Relaxed point defects in LuIn3O6 (I212121)

Each is one defect in a periodic cell, named by the atoms that it adds and removes. Nearby atoms may have rearranged, and its site needn't be the most stable one. Unless it was free, the lattice is the bulk crystal's, which may come from another functional.

One interstitial In atom (In25Lu8O48, charge +2, atomic moments summing to 0.7 μB), loosely relaxed in r2SCAN:
81
Lattice="0 0 -10.2104 0 10.2125 0 10.2207 0 0" pbc="T T T"
In 2.544 4.753 -10.197
In 5.086 2.538 -9.883
In 10.209 7.643 -9.861
O 6.632 3.923 -9.16
O 3.532 1.184 -9.104
O 9.208 1.484 -9.091
O 1.55 6.293 -9.103
O 3.894 8.493 -9.083
O 8.632 8.995 -9.064
O 1.067 3.514 -8.994
O 6.203 6.736 -8.978
O 6.374 1.171 -8.568
O 3.862 3.956 -8.635
O 8.996 6.213 -8.596
O 1.2 9.058 -8.611
In 8.061 2.869 -8.094
Lu 4.632 9.997 -7.852
In 2.537 2.546 -7.693
In 0.385 5.122 -7.661
Lu 5.41 5.142 -7.673
In 2.494 7.589 -7.646
In 7.679 7.678 -7.63
In 9.903 10.176 -7.647
O 1.228 1.121 -6.677
O 9.052 4.02 -6.669
O 3.851 6.222 -6.658
O 6.361 9.287 -6.629
In 6.464 1.383 -6.393
O 8.617 1.216 -6.269
O 4.2 1.519 -6.316
O 6.205 3.509 -6.303
O 1.09 6.653 -6.303
O 9.14 8.623 -6.276
O 3.537 8.961 -6.274
O 1.614 3.877 -6.227
O 6.655 6.387 -6.209
In 0.033 2.57 -5.423
In 5.085 7.668 -5.413
Lu 2.581 0.328 -5.098
Lu 7.651 4.783 -5.084
In 2.53 5.475 -5.103
In 7.832 9.679 -4.937
In 0.035 7.608 -4.735
In 4.905 2.738 -4.562
O 6.666 1.211 -4.138
O 8.635 6.33 -3.987
O 1.594 8.974 -4.017
O 1.131 1.581 -3.894
O 9.073 3.508 -3.893
O 3.402 3.977 -3.882
O 3.999 6.684 -3.892
O 6.237 8.634 -3.882
O 3.894 1.162 -3.482
O 6.273 3.997 -3.485
O 1.23 6.209 -3.529
O 9.048 8.988 -3.431
In 2.543 7.628 -2.564
Lu 0.358 10.211 -2.554
In 5.435 10.194 -2.553
In 7.639 2.546 -2.527
In 2.523 2.566 -2.485
In 4.72 5.143 -2.501
Lu 9.878 5.094 -2.543
In 7.649 7.628 -2.527
O 8.959 1.107 -1.614
O 6.298 6.231 -1.589
O 3.886 9.076 -1.617
O 1.231 3.997 -1.545
O 6.214 1.532 -1.206
O 3.996 3.529 -1.192
O 9.118 6.676 -1.21
O 1.083 8.607 -1.226
O 1.564 1.223 -1.107
O 8.627 3.86 -1.066
O 3.504 6.308 -1.11
O 6.667 8.986 -1.117
In 0.027 2.553 -0.405
In 5.09 7.633 -0.388
In 7.681 0.299 -0.032
Lu 7.656 5.515 -0.02
Lu 2.499 9.824 -0.045

O in place of one Lu atom (In24Lu7O49, charge +1, atomic moments summing to 1.7 μB), loosely relaxed in r2SCAN:
80
Lattice="0 0 -10.2104 0 10.2125 0 10.2207 0 0" pbc="T T T"
In 5.221 2.626 -9.966
In 0.062 7.677 -9.849
O 3.315 1.171 -9.352
O 6.711 3.905 -9.102
O 1.577 6.235 -9.089
O 8.638 9.026 -9.09
O 9.044 1.569 -8.964
O 1.087 3.512 -8.966
O 6.198 6.707 -9.005
O 4.035 8.524 -8.951
O 6.221 1.16 -8.71
O 3.887 3.839 -8.671
O 9.011 6.268 -8.613
O 1.112 8.967 -8.458
Lu 5.427 5.112 -7.673
In 2.553 7.612 -7.681
In 7.66 7.69 -7.655
Lu 4.734 10.126 -7.715
In 9.851 0.001 -7.631
In 7.632 2.536 -7.646
In 2.483 2.62 -7.582
In 0.306 5.127 -7.631
O 1.18 1.137 -6.654
O 8.996 3.972 -6.687
O 3.845 6.182 -6.687
O 6.334 9.128 -6.705
O 3.963 1.562 -6.43
O 6.204 3.523 -6.333
O 1.093 6.661 -6.302
O 9.082 8.643 -6.287
O 8.628 1.21 -6.215
O 1.534 3.904 -6.168
O 6.663 6.346 -6.23
O 3.551 8.953 -6.207
In 10.203 2.536 -5.411
In 5.108 7.655 -5.442
Lu 2.554 0.303 -5.106
Lu 7.668 4.783 -5.106
In 2.555 5.475 -5.106
In 7.667 9.854 -5.106
In 5.132 2.538 -4.8
In 0.005 7.657 -4.77
O 6.706 1.21 -4
O 3.58 3.905 -4.047
O 8.67 6.348 -3.984
O 1.561 8.952 -4.011
O 9.129 3.521 -3.881
O 4.017 6.662 -3.91
O 6.25 8.643 -3.928
O 1.152 1.565 -3.784
O 3.935 1.138 -3.563
O 6.339 3.973 -3.526
O 1.267 6.182 -3.524
O 8.998 9.129 -3.509
In 5.483 0.001 -2.581
In 7.702 2.536 -2.567
In 2.631 2.621 -2.634
In 4.806 5.128 -2.584
In 7.676 7.691 -2.558
Lu 9.904 5.111 -2.541
In 2.555 7.615 -2.528
Lu 0.378 10.126 -2.5
O 4 8.97 -1.755
O 6.321 6.269 -1.601
O 9.114 1.159 -1.503
O 1.224 3.838 -1.541
O 1.072 8.524 -1.268
O 6.289 1.569 -1.249
O 4.025 3.514 -1.248
O 9.132 6.703 -1.207
O 8.619 3.904 -1.11
O 3.536 6.236 -1.124
O 6.699 9.026 -1.124
O 1.804 1.173 -0.865
In 5.053 7.678 -0.371
In 10.112 2.626 -0.249
In 7.667 0.341 -0.001
O 2.561 0.38 -0.006
In 2.556 4.709 -0.002
Lu 7.665 5.515 -0.002

O in place of one Lu atom (In24Lu7O49, charge -1), loosely relaxed in r2SCAN:
80
Lattice="0 0 -10.2104 0 10.2125 0 10.2207 0 0" pbc="T T T"
O 2.54 0.455 -10.2
In 5.172 2.584 -9.945
In 0.076 7.705 -9.844
O 3.347 1.294 -9.299
O 6.699 3.871 -9.105
O 1.582 6.235 -9.09
O 8.597 9.019 -9.085
O 9.069 1.563 -8.97
O 1.072 3.528 -8.97
O 6.218 6.671 -9.019
O 4.081 8.51 -8.918
O 6.251 1.139 -8.696
O 3.879 3.896 -8.663
O 9.009 6.25 -8.607
O 1.052 8.905 -8.392
In 7.639 2.522 -7.656
Lu 5.428 5.119 -7.684
In 2.549 7.649 -7.704
In 7.646 7.686 -7.668
Lu 4.713 10.13 -7.743
In 2.484 2.597 -7.625
In 0.32 5.136 -7.635
In 9.859 10.179 -7.63
O 1.177 1.143 -6.651
O 9 3.965 -6.686
O 3.85 6.202 -6.693
O 6.321 9.129 -6.708
O 3.968 1.584 -6.417
O 6.212 3.524 -6.332
O 1.098 6.646 -6.282
O 9.052 8.619 -6.266
O 8.631 1.203 -6.213
O 1.548 3.898 -6.184
O 6.666 6.34 -6.231
O 3.551 8.976 -6.191
In 5.102 7.661 -5.453
In 10.213 2.537 -5.413
Lu 2.557 0.332 -5.108
Lu 7.666 4.779 -5.107
In 2.557 5.475 -5.106
In 7.667 9.844 -5.106
In 5.121 2.537 -4.802
In 0.011 7.661 -4.761
O 6.701 1.202 -4
O 3.568 3.899 -4.03
O 8.668 6.339 -3.982
O 1.563 8.976 -4.025
O 9.121 3.523 -3.884
O 4.015 6.648 -3.931
O 6.282 8.617 -3.947
O 1.147 1.584 -3.798
O 3.936 1.143 -3.564
O 6.334 3.965 -3.529
O 1.265 6.201 -3.521
O 9.012 9.129 -3.506
In 7.694 2.521 -2.558
In 2.631 2.596 -2.591
In 4.793 5.136 -2.58
In 5.474 10.177 -2.585
Lu 9.907 5.117 -2.532
In 2.563 7.65 -2.508
In 7.688 7.686 -2.545
Lu 0.4 10.13 -2.471
O 4.059 8.908 -1.819
O 1.235 3.894 -1.553
O 6.324 6.251 -1.606
O 9.08 1.138 -1.518
O 1.033 8.51 -1.295
O 6.264 1.562 -1.244
O 4.041 3.528 -1.245
O 9.118 6.669 -1.195
O 8.635 3.87 -1.11
O 3.531 6.235 -1.125
O 6.735 9.018 -1.129
O 1.759 1.293 -0.919
In 5.036 7.706 -0.368
In 10.163 2.582 -0.27
In 7.666 0.337 -0.002
In 2.556 4.722 -0.003
Lu 7.667 5.493 -0.002

O in place of one Lu atom (In24Lu7O49, charge -3), loosely relaxed in r2SCAN:
80
Lattice="0 0 -10.2104 0 10.2125 0 10.2207 0 0" pbc="T T T"
In 7.619 0.376 -10.162
In 2.584 4.792 -10.187
Lu 7.69 5.465 -10.19
Lu 2.688 9.889 -10.087
In 5.087 2.491 -9.781
In 0.033 7.694 -9.847
O 3.317 1.499 -9.269
O 3.575 7.96 -9.248
O 6.683 3.918 -9.095
O 1.509 6.299 -9.06
O 8.668 9.028 -9.107
O 4.551 9.166 -9.066
O 9.154 1.589 -8.982
O 1.083 3.579 -8.992
O 6.243 6.711 -9.029
O 6.379 1.184 -8.682
O 3.869 4.092 -8.632
O 8.988 6.279 -8.593
O 1.208 9.115 -8.573
In 7.619 2.51 -7.658
In 2.577 2.594 -7.659
In 0.304 5.097 -7.656
Lu 5.45 5.156 -7.664
In 7.621 7.763 -7.651
In 9.877 0.031 -7.65
In 2.451 7.646 -7.501
O 1.178 1.153 -6.688
O 8.988 3.968 -6.693
O 3.849 6.186 -6.635
O 6.39 9.08 -6.606
O 6.227 3.572 -6.31
O 1.035 6.62 -6.26
O 9.174 8.666 -6.321
O 8.649 1.23 -6.197
O 3.848 1.835 -6.191
O 1.535 3.927 -6.205
O 6.686 6.351 -6.209
O 3.375 8.855 -6.087
In 5.09 7.767 -5.514
In 0.013 2.551 -5.439
Lu 2.624 0.381 -5.188
Lu 7.667 4.781 -5.113
In 2.572 5.438 -5.077
In 7.63 9.877 -5.137
In 5.111 2.572 -4.764
In 0.017 7.703 -4.748
O 6.705 1.237 -3.986
O 8.682 6.356 -3.989
O 1.556 9.004 -3.959
O 1.131 1.601 -3.876
O 9.122 3.537 -3.877
O 3.53 3.915 -3.926
O 4.047 6.685 -3.914
O 6.202 8.647 -3.863
O 8.974 9.133 -3.556
O 3.923 1.125 -3.487
O 6.334 3.99 -3.511
O 1.264 6.239 -3.518
In 5.48 0.018 -2.553
In 4.773 5.109 -2.55
In 2.603 7.675 -2.572
In 7.687 7.696 -2.589
Lu 0.367 0.006 -2.531
In 2.61 2.543 -2.486
In 7.664 2.542 -2.517
Lu 9.916 5.109 -2.539
O 6.372 6.23 -1.617
O 3.945 9.079 -1.616
O 8.977 1.121 -1.538
O 1.269 3.991 -1.547
O 6.199 1.591 -1.23
O 4.053 3.553 -1.18
O 3.558 6.289 -1.182
O 9.146 6.703 -1.212
O 1.154 8.638 -1.185
O 6.766 9.023 -1.159
O 1.568 1.203 -1.124
O 8.684 3.875 -1.096
In 5.196 7.68 -0.417
In 0.044 2.532 -0.316

O in place of one Lu atom (In24Lu7O49, charge -5), loosely relaxed in r2SCAN:
80
Lattice="0 0 -10.2104 0 10.2125 0 10.2207 0 0" pbc="T T T"
In 7.636 0.348 -10.185
In 2.633 4.741 -10.183
Lu 7.719 5.46 -10.192
In 5.219 2.552 -9.868
In 0.049 7.594 -9.896
Lu 2.641 9.864 -9.891
O 3.467 1.565 -9.702
O 3.833 8.217 -9.154
O 6.76 3.907 -9.098
O 1.559 6.225 -9.124
O 8.583 8.986 -9.13
O 9.158 1.553 -9.006
O 1.157 3.474 -8.986
O 6.273 6.664 -9.013
O 6.4 1.191 -8.714
O 3.926 4.011 -8.644
O 9.031 6.222 -8.606
O 0.985 8.929 -8.648
In 2.65 2.268 -7.846
O 2.826 0.015 -7.673
In 9.866 -0.001 -7.659
In 7.658 2.49 -7.656
In 0.443 5.104 -7.657
Lu 5.463 5.105 -7.658
In 7.659 7.721 -7.664
In 2.644 7.93 -7.488
O 0.981 1.279 -6.665
O 9.028 3.987 -6.714
O 3.925 6.196 -6.673
O 6.4 9.021 -6.608
O 6.273 3.547 -6.305
O 1.155 6.738 -6.33
O 9.157 8.658 -6.313
O 8.58 1.225 -6.191
O 3.831 2 -6.167
O 1.549 3.989 -6.185
O 6.759 6.307 -6.221
O 3.466 8.658 -5.655
In 5.213 7.664 -5.455
Lu 2.639 0.355 -5.434
In 0.048 2.616 -5.42
Lu 7.718 4.754 -5.128
In 2.629 5.47 -5.134
In 7.634 9.864 -5.136
In 0.056 7.694 -4.784
In 5.114 2.596 -4.73
O 6.702 1.223 -3.991
O 8.709 6.346 -3.996
O 1.517 9.031 -3.998
O 1.172 1.607 -3.886
O 9.15 3.541 -3.862
O 3.539 3.926 -3.914
O 4.115 6.631 -3.879
O 6.251 8.637 -3.837
O 1.299 6.246 -3.552
O 3.94 1.112 -3.53
O 6.38 3.99 -3.514
O 8.976 9.117 -3.543
Lu 0.405 0 -2.556
In 5.452 0 -2.555
In 4.788 5.109 -2.557
Lu 9.976 5.106 -2.554
In 2.637 7.725 -2.624
In 7.698 7.695 -2.565
In 2.641 2.487 -2.478
In 7.699 2.517 -2.545
O 8.977 1.096 -1.566
O 1.3 3.968 -1.553
O 6.38 6.224 -1.597
O 3.941 9.101 -1.58
O 6.255 1.575 -1.274
O 4.122 3.591 -1.233
O 3.539 6.289 -1.193
O 9.152 6.672 -1.246
O 1.169 8.605 -1.22
O 1.511 1.179 -1.111
O 8.71 3.867 -1.113
O 6.704 8.989 -1.118
In 5.116 7.618 -0.379
In 0.055 2.519 -0.324

O in place of one Lu atom (In24Lu7O49, charge -2, atomic moments summing to 0.9 μB), loosely relaxed in r2SCAN:
80
Lattice="0 0 -10.2104 0 10.2125 0 10.2207 0 0" pbc="T T T"
In 7.626 0.364 -10.168
In 2.576 4.766 -10.191
Lu 7.69 5.465 -10.201
Lu 2.594 9.914 -10.174
In 0.026 7.675 -9.858
In 5.124 2.509 -9.81
O 3.376 1.41 -9.238
O 6.689 3.928 -9.101
O 1.568 6.324 -9.064
O 3.853 8.251 -9.059
O 8.677 9.017 -9.111
O 9.164 1.575 -8.985
O 1.102 3.564 -8.995
O 6.224 6.731 -9.038
O 4.527 9.51 -8.822
O 6.389 1.206 -8.705
O 3.876 4.041 -8.645
O 9.009 6.261 -8.612
O 1.239 9.1 -8.612
In 9.886 0.018 -7.659
In 7.632 2.513 -7.662
In 0.32 5.091 -7.655
Lu 5.453 5.135 -7.661
In 2.582 2.588 -7.636
In 7.65 7.732 -7.647
In 2.443 7.647 -7.496
O 1.183 1.138 -6.699
O 8.995 3.967 -6.702
O 3.84 6.174 -6.658
O 6.394 9.04 -6.614
O 6.227 3.551 -6.32
O 1.03 6.621 -6.266
O 9.183 8.666 -6.331
O 8.645 1.221 -6.21
O 3.839 1.825 -6.183
O 1.534 3.921 -6.203
O 6.684 6.332 -6.225
O 3.377 8.834 -6.074
In 5.093 7.749 -5.511
In 0.006 2.543 -5.449
Lu 2.614 0.362 -5.178
Lu 7.663 4.769 -5.12
In 2.569 5.439 -5.083
In 7.622 9.875 -5.149
In 5.11 2.565 -4.765
In 0.007 7.696 -4.751
O 6.691 1.226 -3.997
O 8.671 6.352 -3.998
O 1.549 8.994 -3.952
O 1.118 1.592 -3.883
O 9.117 3.528 -3.885
O 3.526 3.916 -3.931
O 4.039 6.68 -3.899
O 6.186 8.652 -3.86
O 8.961 9.128 -3.563
O 3.905 1.108 -3.476
O 6.327 3.978 -3.517
O 1.262 6.229 -3.521
Lu 0.337 0.011 -2.554
In 5.471 0.014 -2.552
In 4.765 5.095 -2.557
Lu 9.906 5.107 -2.552
In 2.59 7.666 -2.58
In 7.676 7.692 -2.6
In 7.658 2.532 -2.533
In 2.587 2.552 -2.52
O 6.364 6.212 -1.633
O 8.968 1.119 -1.542
O 1.257 3.988 -1.548
O 3.938 9.075 -1.549
O 6.199 1.574 -1.242
O 4.033 3.54 -1.184
O 9.14 6.706 -1.225
O 1.139 8.64 -1.199
O 1.551 1.222 -1.121
O 8.668 3.877 -1.108
O 3.552 6.308 -1.134
O 6.731 8.999 -1.134
In 5.189 7.631 -0.459
In 0.012 2.549 -0.32

O in place of one Lu atom (In24Lu7O49, charge -4, atomic moments summing to 0.8 μB), loosely relaxed in r2SCAN:
80
Lattice="0 0 -10.2104 0 10.2125 0 10.2207 0 0" pbc="T T T"
In 7.629 0.355 -10.186
In 2.621 4.759 -10.195
Lu 7.718 5.459 -10.199
Lu 2.648 9.876 -9.969
In 5.186 2.539 -9.857
In 0.049 7.639 -9.869
O 3.42 1.578 -9.579
O 6.751 3.899 -9.106
O 1.598 6.286 -9.08
O 3.89 8.329 -9.111
O 8.611 8.993 -9.127
O 9.157 1.565 -9.006
O 1.129 3.534 -9.012
O 6.279 6.665 -9.014
O 6.394 1.179 -8.707
O 3.924 4.053 -8.654
O 9.04 6.24 -8.611
O 1.052 8.992 -8.608
In 2.634 2.438 -7.773
O 2.809 0.016 -7.67
In 9.83 -0.001 -7.658
In 7.649 2.489 -7.662
In 0.412 5.104 -7.661
Lu 5.484 5.106 -7.66
In 7.647 7.724 -7.657
In 2.633 7.767 -7.552
O 1.049 1.216 -6.704
O 9.042 3.973 -6.707
O 3.923 6.158 -6.666
O 6.392 9.035 -6.614
O 6.279 3.548 -6.306
O 1.127 6.674 -6.308
O 9.155 8.646 -6.312
O 8.609 1.219 -6.193
O 3.893 1.885 -6.209
O 1.597 3.924 -6.241
O 6.749 6.313 -6.212
O 3.414 8.639 -5.758
In 5.181 7.677 -5.467
Lu 2.651 0.34 -5.354
In 0.048 2.573 -5.448
Lu 7.718 4.754 -5.12
In 2.62 5.452 -5.126
In 7.627 9.858 -5.134
In 5.121 2.575 -4.752
In 0.053 7.689 -4.775
O 6.708 1.221 -3.99
O 8.706 6.346 -3.99
O 1.531 9.021 -3.978
O 1.172 1.59 -3.911
O 9.165 3.53 -3.879
O 3.545 3.91 -3.935
O 4.099 6.633 -3.88
O 6.237 8.63 -3.841
O 3.933 1.103 -3.534
O 6.373 3.986 -3.519
O 1.297 6.234 -3.548
O 8.976 9.115 -3.549
Lu 0.393 0 -2.555
In 5.457 0.001 -2.554
In 4.794 5.108 -2.556
Lu 9.962 5.106 -2.553
In 2.632 7.711 -2.613
In 7.696 7.692 -2.564
In 2.636 2.501 -2.494
In 7.696 2.522 -2.547
O 8.977 1.1 -1.56
O 1.298 3.977 -1.562
O 6.373 6.229 -1.591
O 3.934 9.108 -1.577
O 6.24 1.582 -1.27
O 4.102 3.584 -1.232
O 3.545 6.304 -1.176
O 9.164 6.683 -1.229
O 1.17 8.624 -1.195
O 1.53 1.192 -1.132
O 8.705 3.867 -1.119
O 6.708 8.993 -1.119
In 5.121 7.639 -0.355
In 0.052 2.525 -0.335

O in place of one In atom (In23Lu8O49, charge +1, atomic moments summing to 1.7 μB), loosely relaxed in r2SCAN:
80
Lattice="0 0 -10.2104 0 10.2125 0 10.2207 0 0" pbc="T T T"
In 7.639 0.313 -10.191
In 2.581 4.793 -10.191
Lu 7.675 5.444 -10.207
Lu 2.546 9.875 -10.208
In 5.112 2.555 -9.84
In 0 7.659 -9.826
O 3.533 1.245 -9.13
O 9.121 1.56 -9.054
O 1.098 3.546 -9.055
O 6.688 3.862 -9.129
O 1.576 6.315 -9.076
O 8.645 9.004 -9.077
O 6.23 6.685 -9.001
O 3.991 8.634 -9.001
O 6.356 1.117 -8.642
O 3.864 3.99 -8.642
O 9.02 6.243 -8.624
O 1.201 9.076 -8.624
Lu 4.774 0.011 -7.665
In 9.876 0.034 -7.65
In 2.51 2.556 -7.696
In 7.712 2.551 -7.694
In 0.343 5.072 -7.65
Lu 5.445 5.096 -7.665
In 2.544 7.651 -7.641
In 7.676 7.668 -7.641
O 1.307 1.017 -6.81
O 8.915 4.088 -6.806
O 3.885 6.247 -6.676
O 6.335 9.073 -6.676
O 8.532 1.131 -6.312
O 4.01 1.59 -6.328
O 6.21 3.517 -6.328
O 1.692 3.977 -6.315
O 1.107 6.674 -6.307
O 9.114 8.645 -6.308
O 6.693 6.327 -6.197
O 3.527 8.993 -6.198
In 5.11 7.66 -5.459
Lu 2.519 0.366 -5.186
Lu 7.7 4.741 -5.184
In 2.584 5.468 -5.106
In 7.636 9.852 -5.106
In 5.11 2.553 -4.785
In 0 7.66 -4.784
O 0.002 2.557 -4.699
O 6.647 1.193 -3.971
O 3.572 3.914 -3.971
O 8.691 6.253 -3.983
O 1.529 9.068 -3.983
O 0.884 1.791 -3.888
O 9.335 3.311 -3.885
O 4.024 6.682 -3.902
O 6.195 8.637 -3.902
O 3.817 1.152 -3.525
O 6.402 3.954 -3.525
O 1.273 6.278 -3.549
O 8.946 9.041 -3.549
In 4.809 5.128 -2.565
In 7.635 7.645 -2.58
In 2.585 7.674 -2.579
In 5.411 10.191 -2.565
In 7.553 2.484 -2.461
In 2.667 2.621 -2.462
Lu 9.958 5.191 -2.495
Lu 0.261 10.128 -2.495
O 8.935 1.107 -1.573
O 1.285 3.999 -1.573
O 6.336 6.228 -1.593
O 3.884 9.09 -1.593
O 1.567 1.232 -1.218
O 6.145 1.515 -1.186
O 4.075 3.591 -1.186
O 8.652 3.873 -1.219
O 9.134 6.701 -1.204
O 1.087 8.617 -1.204
O 3.546 6.331 -1.132
O 6.674 8.988 -1.131
In 10.219 2.553 -0.372
In 5.11 7.659 -0.336

O in place of one In atom (In23Lu8O49, charge -1), loosely relaxed in r2SCAN:
80
Lattice="0 0 -10.2104 0 10.2125 0 10.2207 0 0" pbc="T T T"
In 7.633 0.324 -10.168
In 2.574 4.787 -10.175
Lu 7.682 5.442 -10.188
Lu 2.524 9.879 -10.19
In 5.109 2.558 -9.836
In 10.213 7.662 -9.832
O 3.523 1.25 -9.12
O 9.113 1.569 -9.055
O 1.094 3.543 -9.063
O 6.693 3.861 -9.108
O 1.582 6.32 -9.079
O 8.626 9.005 -9.075
O 6.224 6.681 -8.996
O 3.984 8.642 -8.998
O 3.885 3.989 -8.657
O 6.329 1.127 -8.645
O 9.036 6.252 -8.642
O 1.169 9.07 -8.644
Lu 4.759 0.02 -7.65
In 2.488 2.57 -7.664
In 9.856 0.057 -7.605
In 7.729 2.543 -7.646
In 0.355 5.057 -7.612
Lu 5.448 5.091 -7.647
In 2.52 7.671 -7.632
In 7.688 7.653 -7.631
O 1.337 0.982 -6.835
O 8.885 4.132 -6.817
O 3.902 6.284 -6.698
O 6.307 9.043 -6.698
O 8.46 1.085 -6.353
O 1.773 4.038 -6.383
O 4.021 1.588 -6.306
O 6.191 3.526 -6.301
O 1.105 6.718 -6.298
O 9.102 8.606 -6.299
O 6.694 6.321 -6.181
O 3.512 9.007 -6.182
In 5.102 7.664 -5.466
Lu 2.479 0.403 -5.185
Lu 7.73 4.719 -5.179
In 2.577 5.459 -5.141
In 7.629 9.865 -5.141
In 5.104 2.554 -4.759
In 10.214 7.664 -4.775
O 0.105 2.709 -4.61
O 6.631 1.185 -3.957
O 3.574 3.922 -3.961
O 8.679 6.273 -3.981
O 1.529 9.064 -3.984
O 4.014 6.685 -3.906
O 6.193 8.64 -3.904
O 0.933 1.801 -3.807
O 9.274 3.34 -3.78
O 3.82 1.151 -3.505
O 6.391 3.957 -3.503
O 1.267 6.267 -3.547
O 8.939 9.061 -3.543
In 4.797 5.124 -2.564
In 2.57 7.673 -2.585
In 7.635 7.652 -2.581
In 5.407 10.198 -2.562
In 7.583 2.477 -2.483
In 2.624 2.626 -2.483
Lu 9.945 5.157 -2.517
Lu 0.26 10.172 -2.523
O 8.929 1.089 -1.552
O 1.277 4.019 -1.558
O 6.327 6.232 -1.583
O 3.876 9.09 -1.584
O 1.557 1.235 -1.177
O 6.153 1.525 -1.185
O 4.057 3.582 -1.19
O 8.642 3.873 -1.179
O 9.12 6.699 -1.216
O 1.08 8.628 -1.223
O 3.541 6.332 -1.129
O 6.664 8.992 -1.125
In 10.21 2.557 -0.357
In 5.102 7.66 -0.327

O in place of one In atom (In23Lu8O49, charge -3), loosely relaxed in r2SCAN:
80
Lattice="0 0 -10.2104 0 10.2125 0 10.2207 0 0" pbc="T T T"
In 7.644 0.367 -10.186
In 2.501 4.737 -10.181
Lu 7.657 5.462 -10.195
In 5.061 2.623 -9.867
In 10.199 7.672 -9.877
O 3.777 1.075 -9.443
O 0.942 3.702 -9.116
O 6.729 3.871 -9.078
O 1.539 6.367 -9.119
O 8.615 8.994 -9.107
O 9.097 1.55 -8.983
O 6.201 6.685 -9.009
O 3.936 8.543 -9.033
O 3.967 4.173 -8.851
O 1.162 9.109 -8.667
O 6.377 1.122 -8.623
O 8.999 6.242 -8.615
Lu 4.715 0.02 -7.785
Lu 5.385 5.082 -7.663
In 2.49 7.642 -7.674
In 7.651 7.651 -7.65
In 9.849 0 -7.637
In 7.635 2.53 -7.648
In 0.355 5.05 -7.644
O 8.925 3.979 -6.719
O 3.827 6.221 -6.672
O 6.313 9.03 -6.749
O 3.809 1.662 -6.561
O 1.043 0.932 -6.491
O 6.157 3.54 -6.269
O 1.049 6.745 -6.344
O 9.039 8.651 -6.31
O 3.45 8.952 -6.292
O 8.544 1.227 -6.2
O 6.647 6.344 -6.198
O 1.357 4.027 -6.052
O 4.905 0.9 -5.802
In 0.024 2.527 -5.491
In 5.05 7.695 -5.505
Lu 2.599 0.396 -5.159
Lu 7.66 4.765 -5.123
In 2.505 5.454 -5.13
In 7.555 9.894 -5.148
In 10.201 7.716 -4.792
In 5.159 2.62 -4.622
O 3.551 3.932 -4.013
O 8.626 6.374 -4.011
O 1.564 9.013 -4.018
O 6.74 1.214 -3.865
O 1.125 1.619 -3.855
O 9.094 3.522 -3.898
O 3.979 6.696 -3.931
O 6.148 8.678 -3.918
O 1.204 6.274 -3.558
O 8.929 9.134 -3.565
O 6.347 4.04 -3.459
O 3.883 1.211 -3.418
Lu 0.317 0.037 -2.591
In 4.723 5.143 -2.559
Lu 9.87 5.118 -2.582
In 2.533 7.663 -2.6
In 7.622 7.709 -2.592
In 5.43 0.056 -2.508
In 2.533 2.602 -2.53
In 7.684 2.554 -2.502
O 1.228 4.024 -1.629
O 6.293 6.265 -1.601
O 3.885 9.066 -1.636
O 8.976 1.116 -1.531
O 3.999 3.567 -1.284
O 1.053 8.626 -1.275
O 6.235 1.619 -1.173
O 3.476 6.324 -1.157
O 9.073 6.713 -1.234
O 1.511 1.246 -1.114
O 8.643 3.9 -1.121
O 6.653 9.022 -1.115
In 5.06 7.637 -0.358
In 10.207 2.566 -0.301
Lu 2.525 9.875 -0.036

O in place of one In atom (In23Lu8O49, charge -5), loosely relaxed in r2SCAN:
80
Lattice="0 0 -10.2104 0 10.2125 0 10.2207 0 0" pbc="T T T"
In 2.619 4.725 -10.159
Lu 2.577 9.847 -10.169
In 7.686 0.305 -10.147
In 5.092 2.482 -9.867
Lu 7.761 5.418 -9.908
In 0.079 7.694 -9.893
O 6.59 3.734 -9.232
O 3.56 1.196 -9.076
O 1.759 6.319 -9.108
O 9.15 1.548 -9.038
O 1.15 3.515 -9.029
O 6.181 6.735 -8.969
O 4.031 8.642 -8.976
O 8.645 8.967 -9.046
O 6.354 1.062 -8.653
O 9.376 6.355 -8.684
O 3.931 3.934 -8.637
O 1.222 9.049 -8.643
In 7.808 2.623 -7.661
In 9.851 0.003 -7.609
In 2.531 2.526 -7.636
In 0.372 4.984 -7.558
Lu 5.539 5.055 -7.557
O 7.691 5.18 -7.588
In 2.567 7.619 -7.624
Lu 4.825 10.19 -7.606
In 7.728 7.419 -7.487
O 1.367 0.913 -6.861
O 3.911 6.261 -6.661
O 6.344 8.973 -6.664
O 9.341 3.658 -6.563
O 8.394 0.976 -6.445
O 1.91 4.036 -6.393
O 4.043 1.541 -6.268
O 6.242 3.39 -6.26
O 1.132 6.68 -6.27
O 9.131 8.535 -6.27
O 3.52 8.975 -6.172
O 6.516 6.329 -5.827
In 5.054 7.681 -5.382
Lu 7.863 4.645 -5.27
Lu 2.466 0.411 -5.12
In 2.603 5.441 -5.097
In 7.657 9.822 -5.118
In 5.148 2.516 -4.703
In 0.029 7.624 -4.724
O 8.708 6.318 -4.006
O 1.58 8.947 -3.987
O 6.727 1.162 -3.94
O 3.564 3.895 -3.947
O 1.209 1.507 -3.758
O 3.994 6.663 -3.838
O 6.21 8.642 -3.842
O 9.007 3.587 -3.695
O 3.955 1.114 -3.481
O 6.307 3.935 -3.492
O 1.263 6.186 -3.499
O 8.979 9.074 -3.518
Lu 0.339 0.028 -2.557
In 2.575 7.617 -2.551
In 7.662 7.601 -2.563
In 2.55 2.562 -2.547
In 7.675 2.561 -2.491
In 4.825 5.076 -2.53
Lu 9.857 5.073 -2.501
In 5.493 10.202 -2.531
O 3.924 9.063 -1.568
O 8.979 1.092 -1.534
O 1.276 3.995 -1.54
O 6.361 6.186 -1.519
O 6.231 1.523 -1.199
O 4.006 3.493 -1.21
O 9.088 6.707 -1.189
O 1.155 8.626 -1.243
O 3.581 6.287 -1.119
O 6.706 8.981 -1.106
O 1.581 1.215 -1.03
O 8.702 3.882 -0.944
In 0.03 2.544 -0.319
In 5.143 7.637 -0.326
